Relaxed structures from a DFT study of CH3CH(C)CH3 adsorbed on Al/Co-terminated CoAl(110)

They can include metastable forms and reference structures, such as a clean host or a free molecule. Learned potentials proposed many of the starting structures, and made any amorphous part.

A slab (Al32C4Co32H7), relaxed in rev-vdW-DF2 with the first 32 atoms held:
75
Lattice="9.8332 0 0 -3.2777 9.2708 0 0 0 25" pbc="T T F"
Al 0 0 6
Co 2.458 0 6
Al 4.917 0 6
Co 7.375 0 6
Co -0.819 2.318 6
Al 1.639 2.318 6
Co 4.097 2.318 6
Al 6.555 2.318 6
Al -1.639 4.635 6
Co 0.819 4.635 6
Al 3.278 4.635 6
Co 5.736 4.635 6
Co -2.458 6.953 6
Al 0 6.953 6
Co 2.458 6.953 6
Al 4.917 6.953 6
Co 0.819 1.159 8.007
Al 3.278 1.159 8.007
Co 5.736 1.159 8.007
Al 8.194 1.159 8.007
Al 0 3.477 8.007
Co 2.458 3.477 8.007
Al 4.917 3.477 8.007
Co 7.375 3.477 8.007
Co -0.819 5.794 8.007
Al 1.639 5.794 8.007
Co 4.097 5.794 8.007
Al 6.555 5.794 8.007
Al -1.639 8.112 8.007
Co 0.819 8.112 8.007
Al 3.278 8.112 8.007
Co 5.736 8.112 8.007
Al 0.004 0.006 10.019
Co 2.45 0.001 10.002
Al 4.908 0.006 10.021
Co -0.816 2.311 10.001
Al 1.639 2.318 10.023
Co 4.094 2.326 10.001
Al 6.555 2.318 10.006
Al -1.631 4.63 10.02
Co 0.827 4.635 10.001
Al 3.274 4.631 10.019
Co 5.727 4.643 10.008
Co 2.468 6.948 10.009
Al 0 6.954 10.006
Al 4.916 6.952 9.995
Co 7.363 6.959 10.008
Co 4.107 9.262 10.009
Co 5.741 1.193 11.934
Co 7.368 3.446 11.935
Co -0.793 5.812 11.933
Co 0.788 8.097 11.937
Co 0.814 1.153 11.952
Co 2.464 3.488 11.952
Co 4.161 5.89 12.029
Co 5.67 8.022 12.023
Al 8.194 1.135 12.148
Al 3.285 1.155 12.134
Al -0.009 3.484 12.134
Al 6.631 5.74 12.123
Al 3.196 8.17 12.124
Al 4.916 3.503 12.156
Al 1.658 5.804 12.155
Al -1.666 8.105 12.152
C 4.914 6.969 13.308
C 4.874 6.931 14.812
H 6.53 5.494 14.988
H 3.488 8.624 15.026
H 4.114 6.181 15.102
H 7.014 7.205 15.145
H 5.213 9.055 15.16
C 6.225 6.476 15.386
C 4.464 8.286 15.409
H 6.153 6.387 16.48
H 4.389 8.205 16.504

A slab (Al32C4Co32H7), relaxed in rev-vdW-DF2 with the first 32 atoms held:
75
Lattice="9.8332 0 0 -3.2777 9.2708 0 0 0 25" pbc="T T F"
Al 0 0 6
Co 2.458 0 6
Al 4.917 0 6
Co 7.375 0 6
Co -0.819 2.318 6
Al 1.639 2.318 6
Co 4.097 2.318 6
Al 6.555 2.318 6
Al -1.639 4.635 6
Co 0.819 4.635 6
Al 3.278 4.635 6
Co 5.736 4.635 6
Co -2.458 6.953 6
Al 0 6.953 6
Co 2.458 6.953 6
Al 4.917 6.953 6
Co 0.819 1.159 8.007
Al 3.278 1.159 8.007
Co 5.736 1.159 8.007
Al 8.194 1.159 8.007
Al 0 3.477 8.007
Co 2.458 3.477 8.007
Al 4.917 3.477 8.007
Co 7.375 3.477 8.007
Co -0.819 5.794 8.007
Al 1.639 5.794 8.007
Co 4.097 5.794 8.007
Al 6.555 5.794 8.007
Al -1.639 8.112 8.007
Co 0.819 8.112 8.007
Al 3.278 8.112 8.007
Co 5.736 8.112 8.007
Al 0.004 0.005 10.018
Co 2.451 0 10.002
Al 4.909 0.005 10.022
Co -0.816 2.311 10.001
Al 1.639 2.318 10.022
Co 4.094 2.325 10.002
Al 6.555 2.317 10.008
Al -1.631 4.63 10.021
Co 0.827 4.634 10.001
Al 3.274 4.63 10.018
Co 5.728 4.643 10.008
Co 2.47 6.948 10.01
Al 0 6.953 10.008
Al 4.917 6.953 9.992
Co 7.365 6.958 10.008
Co 4.106 9.262 10.01
Co 5.74 1.19 11.938
Co 7.37 3.446 11.936
Co -0.793 5.809 11.936
Co 0.791 8.098 11.938
Co 0.813 1.151 11.95
Co 2.464 3.485 11.95
Co 4.163 5.888 12.018
Co 5.67 8.019 12.017
Al 8.193 1.136 12.147
Al 3.284 1.154 12.135
Al -0.007 3.482 12.136
Al 6.634 5.739 12.127
Al 1.66 5.803 12.147
Al 3.199 8.167 12.137
Al 4.918 3.504 12.154
Al -1.665 8.101 12.154
C 4.922 6.949 13.304
C 4.977 6.911 14.805
H 3.634 5.196 15.021
H 5.877 6.297 15.032
H 6.087 8.785 15.022
H 2.843 6.776 15.235
H 4.327 8.948 15.232
C 3.765 6.205 15.434
C 5.193 8.297 15.434
H 3.893 6.133 16.525
H 5.303 8.205 16.525

A slab (Al32C4Co32H7), relaxed in rev-vdW-DF2 with the first 32 atoms held:
75
Lattice="9.8332 0 0 -3.2777 9.2708 0 0 0 25" pbc="T T F"
Al 0 0 6
Co 2.458 0 6
Al 4.917 0 6
Co 7.375 0 6
Co -0.819 2.318 6
Al 1.639 2.318 6
Co 4.097 2.318 6
Al 6.555 2.318 6
Al -1.639 4.635 6
Co 0.819 4.635 6
Al 3.278 4.635 6
Co 5.736 4.635 6
Co -2.458 6.953 6
Al 0 6.953 6
Co 2.458 6.953 6
Al 4.917 6.953 6
Co 0.819 1.159 8.007
Al 3.278 1.159 8.007
Co 5.736 1.159 8.007
Al 8.194 1.159 8.007
Al 0 3.477 8.007
Co 2.458 3.477 8.007
Al 4.917 3.477 8.007
Co 7.375 3.477 8.007
Co -0.819 5.794 8.007
Al 1.639 5.794 8.007
Co 4.097 5.794 8.007
Al 6.555 5.794 8.007
Al -1.639 8.112 8.007
Co 0.819 8.112 8.007
Al 3.278 8.112 8.007
Co 5.736 8.112 8.007
Co 2.45 0.007 10.008
Co 7.383 0 10.001
Co -0.809 2.312 10.01
Al 1.639 2.316 9.995
Co 4.086 2.324 10.008
Al 6.555 2.318 10.006
Co 0.829 4.626 10.01
Al 3.282 4.641 10.019
Co 5.728 4.637 10.002
Al 8.186 4.641 10.021
Co 2.462 6.946 10.001
Co -2.462 6.961 10.001
Al 0 6.953 10.006
Al 4.917 6.954 10.023
Al 1.647 9.265 10.02
Al 6.552 9.266 10.019
Co 5.762 1.177 11.933
Co 7.343 3.462 11.937
Co -0.815 5.828 11.935
Co 0.812 8.081 11.934
Co 0.883 1.254 12.028
Co 2.392 3.385 12.023
Co 4.091 5.789 11.952
Co 5.741 8.123 11.952
Al 3.354 1.104 12.123
Al -0.082 3.534 12.124
Al 1.639 5.771 12.148
Al 6.563 5.791 12.134
Al 3.269 8.12 12.134
Al 8.214 1.168 12.155
Al 4.889 3.469 12.152
Al -1.64 8.139 12.156
C 1.634 2.332 13.309
C 1.593 2.297 14.812
H 3.121 0.725 14.981
H 0.351 4.094 15.04
H 0.775 1.611 15.102
H 3.751 2.388 15.139
H 2.105 4.386 15.161
C 2.903 1.728 15.381
C 1.3 3.679 15.415
H 2.828 1.645 16.475
H 1.227 3.602 16.511

A slab (Al32C4Co32H7), relaxed in rev-vdW-DF2 with the first 32 atoms held:
75
Lattice="9.8332 0 0 -3.2777 9.2708 0 0 0 25" pbc="T T F"
Al 0 0 6
Co 2.458 0 6
Al 4.917 0 6
Co 7.375 0 6
Co -0.819 2.318 6
Al 1.639 2.318 6
Co 4.097 2.318 6
Al 6.555 2.318 6
Al -1.639 4.635 6
Co 0.819 4.635 6
Al 3.278 4.635 6
Co 5.736 4.635 6
Co -2.458 6.953 6
Al 0 6.953 6
Co 2.458 6.953 6
Al 4.917 6.953 6
Co 0.819 1.159 8.007
Al 3.278 1.159 8.007
Co 5.736 1.159 8.007
Al 8.194 1.159 8.007
Al 0 3.477 8.007
Co 2.458 3.477 8.007
Al 4.917 3.477 8.007
Co 7.375 3.477 8.007
Co -0.819 5.794 8.007
Al 1.639 5.794 8.007
Co 4.097 5.794 8.007
Al 6.555 5.794 8.007
Al -1.639 8.112 8.007
Co 0.819 8.112 8.007
Al 3.278 8.112 8.007
Co 5.736 8.112 8.007
Al 0.004 0.005 10.019
Co 2.45 0.001 10.002
Al 4.908 0.006 10.021
Co -0.816 2.311 10.001
Al 1.639 2.318 10.023
Co 4.094 2.325 10.001
Al 6.555 2.317 10.006
Al -1.631 4.63 10.02
Co 0.827 4.635 10.001
Al 3.274 4.631 10.019
Co 5.728 4.642 10.008
Co 2.469 6.947 10.01
Al 0 6.953 10.006
Al 4.916 6.952 9.995
Co 7.364 6.959 10.008
Co 4.107 9.261 10.01
Co 5.741 1.193 11.935
Co 7.368 3.446 11.934
Co -0.794 5.812 11.933
Co 0.787 8.097 11.937
Co 0.813 1.153 11.953
Co 2.463 3.488 11.952
Co 4.16 5.889 12.027
Co 5.669 8.02 12.023
Al 8.194 1.136 12.148
Al 3.285 1.155 12.134
Al -0.009 3.484 12.134
Al 6.631 5.74 12.123
Al 3.195 8.17 12.125
Al 4.915 3.503 12.155
Al 1.658 5.804 12.155
Al -1.666 8.104 12.153
C 4.91 6.967 13.308
C 4.868 6.934 14.812
H 6.327 5.296 14.979
H 3.701 8.781 15.045
H 4.022 6.281 15.102
H 7.029 6.931 15.135
H 5.465 9 15.161
C 6.154 6.309 15.379
C 4.632 8.327 15.418
H 6.077 6.23 16.473
H 4.56 8.251 16.513
